Relaxed structures from a DFT study of the gas-phase protolysis Ir(acac)(cod) + HCl → Ir(cod)Cl + Hacac; Hacac: acetylacetone (enol), acac: acetylacetonate, cod: 1,5-cyclooctadiene

They can include metastable forms and fragments. Learned potentials proposed many of the starting structures.

The products' complex (13 C, 1 Cl, 20 H, 1 Ir and 2 O atoms, singlet), relaxed in ωB97X-D3(BJ):
37
pbc="F F F"
Ir 0.987 0.055 -0.3
C -4.874 -0.466 -2.762
H -5.473 -1.165 -2.158
H -4.729 -0.926 -3.752
H -5.415 0.482 -2.874
C -3.542 -0.266 -2.115
O -2.862 -1.386 -1.947
C -3.059 0.965 -1.729
H -3.669 1.85 -1.905
C -1.766 1.115 -1.136
C -1.23 2.47 -0.796
H -0.417 2.688 -1.508
H -0.774 2.441 0.205
H -2.002 3.248 -0.852
O -1.061 0.091 -0.905
C 0.501 -1.39 1.114
H -0.475 -1.833 0.871
C 0.476 -0.103 1.729
H -0.518 0.33 1.906
C 1.568 0.386 2.677
H 2.015 -0.472 3.203
H 1.121 1.016 3.461
C 2.642 1.186 1.919
H 3.615 1.145 2.441
H 2.35 2.249 1.894
C 2.791 0.729 0.479
H 3.195 1.489 -0.2
C 2.929 -0.624 0.067
H 3.417 -0.788 -0.901
C 3.001 -1.791 1.049
H 3.447 -1.451 1.996
H 3.686 -2.556 0.654
C 1.613 -2.41 1.286
H 1.557 -2.892 2.28
H 1.442 -3.207 0.545
Cl 1.505 0.936 -2.406
H -1.994 -1.144 -1.529

The reactants' complex (13 C, 1 Cl, 20 H, 1 Ir and 2 O atoms, singlet), relaxed in ωB97X-D3(BJ):
37
pbc="F F F"
Ir 0.099 -0.191 0.118
C -0.393 -0.83 -4.133
H 0.158 0.065 -4.462
H 0.289 -1.689 -4.231
H -1.267 -0.976 -4.78
C -0.767 -0.657 -2.683
O 0.231 -0.56 -1.891
C -2.122 -0.611 -2.319
H -2.85 -0.699 -3.125
C -2.63 -0.463 -1.018
C -4.122 -0.427 -0.804
H -4.394 -1.157 -0.028
H -4.394 0.572 -0.427
H -4.685 -0.632 -1.723
O -1.942 -0.342 0.05
C 1.998 0.698 0.019
H 2.204 0.944 -1.03
C 2.129 -0.664 0.391
H 2.419 -1.364 -0.402
C 2.454 -1.105 1.816
H 3.097 -1.998 1.784
H 3.05 -0.326 2.316
C 1.177 -1.416 2.616
H 0.904 -2.472 2.462
H 1.35 -1.296 3.702
C -0.006 -0.576 2.168
H -0.987 -1.018 2.382
C 0.022 0.827 1.965
H -0.941 1.346 2.037
C 1.252 1.691 2.238
H 0.924 2.679 2.594
H 1.831 1.25 3.064
C 2.129 1.863 0.983
H 1.819 2.773 0.447
H 3.188 2.012 1.26
Cl -0.845 2.942 -0.936
H -0.38 1.808 -0.42
